Relaxed crystal structures

Pd6Cu2Au (P42/mnm), relaxed in r2SCAN:
{"group": "P4_2/mnm", "cell": {"a": 8.296, "c": 3.798}, "sites": [["Pd", "4f", 0.3277, 0.3277, 0], ["Pd", "8i", 0.0039, 0.6677, 0], ["Cu", "4g", 0.3345, 0.6655, 0], ["Au", "2a", 0, 0, 0]]}

VPd5Cu2 (P4/mmm), relaxed in r2SCAN:
{"group": "P4/mmm", "cell": {"a": 3.891, "c": 7.325}, "sites": [["V", "1a", 0, 0, 0], ["Pd", "1c", 0.5, 0.5, 0], ["Pd", "4i", 0, 0.5, 0.2588], ["Cu", "1b", 0, 0, 0.5], ["Cu", "1d", 0.5, 0.5, 0.5]]}

V2Pd5Cu (P4/mmm), relaxed in r2SCAN:
{"group": "P4/mmm", "cell": {"a": 3.913, "c": 7.437}, "sites": [["V", "1a", 0, 0, 0], ["Pd", "1c", 0.5, 0.5, 0], ["Pd", "4i", 0, 0.5, 0.2628], ["V", "1b", 0, 0, 0.5], ["Cu", "1d", 0.5, 0.5, 0.5]]}

V2Pd4Cu (Immm), relaxed in r2SCAN:
{"group": "Immm", "cell": {"a": 2.766, "b": 3.701, "c": 19.269}, "sites": [["Cu", "2a", 0, 0, 0], ["V", "4i", 0, 0, 0.1429], ["Pd", "4i", 0, 0, 0.2885], ["Pd", "4i", 0, 0, 0.4302]]}

TiPd2Cu (P4/mmm), relaxed in LDA:
{"group": "P4/mmm", "cell": {"a": 3.875, "c": 3.587}, "sites": [["Ti", "1a", 0, 0, 0], ["Cu", "1c", 0.5, 0.5, 0], ["Pd", "2e", 0, 0.5, 0.5]]}

NiPd2Cu (P4/mmm), relaxed in r2SCAN:
{"group": "P4/mmm", "cell": {"a": 2.752, "c": 6.922}, "sites": [["Ni", "1a", 0, 0, 0], ["Cu", "1b", 0, 0, 0.5], ["Pd", "2h", 0.5, 0.5, 0.246]]}

Ni4Pd5Cu (P4/mmm), relaxed in r2SCAN:
{"group": "P4/mmm", "cell": {"a": 2.704, "c": 17.67}, "sites": [["Cu", "1a", 0, 0, 0], ["Pd", "2h", 0.5, 0.5, 0.1021], ["Ni", "2g", 0, 0, 0.2028], ["Ni", "2h", 0.5, 0.5, 0.2848], ["Pd", "2g", 0, 0, 0.3841], ["Pd", "1d", 0.5, 0.5, 0.5]]}

Ni4Pd5Cu (P4/mmm), relaxed in LDA:
{"group": "P4/mmm", "cell": {"a": 2.646, "c": 17.529}, "sites": [["Cu", "1a", 0, 0, 0], ["Pd", "2h", 0.5, 0.5, 0.1022], ["Ni", "2g", 0, 0, 0.2024], ["Ni", "2h", 0.5, 0.5, 0.2855], ["Pd", "2g", 0, 0, 0.3849], ["Pd", "1d", 0.5, 0.5, 0.5]]}

Ni3Pd4Cu (P4mm), relaxed in r2SCAN:
{"group": "P4mm", "cell": {"a": 2.724, "c": 13.99}, "sites": [["Cu", "1a", 0, 0, 0], ["Pd", "1b", 0.5, 0.5, 0.1276], ["Ni", "1a", 0, 0, 0.2532], ["Ni", "1b", 0.5, 0.5, 0.355], ["Pd", "1a", 0, 0, 0.4797], ["Pd", "1b", 0.5, 0.5, 0.6261], ["Ni", "1a", 0, 0, 0.7486], ["Pd", "1b", 0.5, 0.5, 0.8722]]}

Ni3Pd4Cu (P4mm), relaxed in r2SCAN:
{"group": "P4mm", "cell": {"a": 2.703, "c": 14.174}, "sites": [["Cu", "1a", 0, 0, 0], ["Ni", "1b", 0.5, 0.5, 0.1108], ["Pd", "1a", 0, 0, 0.2323], ["Pd", "1b", 0.5, 0.5, 0.3778], ["Ni", "1a", 0, 0, 0.5026], ["Ni", "1b", 0.5, 0.5, 0.6045], ["Pd", "1a", 0, 0, 0.7291], ["Pd", "1b", 0.5, 0.5, 0.8744]]}

Ni3Pd4Cu (P4mm), relaxed in r2SCAN:
{"group": "P4mm", "cell": {"a": 2.707, "c": 28.279}, "sites": [["Pd", "1a", 0, 0, 0], ["Cu", "1b", 0.5, 0.5, 0.0635], ["Pd", "1a", 0, 0, 0.1275], ["Ni", "1b", 0.5, 0.5, 0.1903], ["Ni", "1a", 0, 0, 0.2413], ["Pd", "1b", 0.5, 0.5, 0.3036], ["Pd", "1a", 0, 0, 0.3764], ["Ni", "1b", 0.5, 0.5, 0.4389], ["Ni", "1a", 0, 0, 0.4897], ["Pd", "1b", 0.5, 0.5, 0.5519], ["Pd", "1a", 0, 0, 0.6242], ["Pd", "1b", 0.5, 0.5, 0.6965], ["Ni", "1a", 0, 0, 0.7585], ["Ni", "1b", 0.5, 0.5, 0.8097], ["Pd", "1a", 0, 0, 0.8725], ["Cu", "1b", 0.5, 0.5, 0.9365]]}
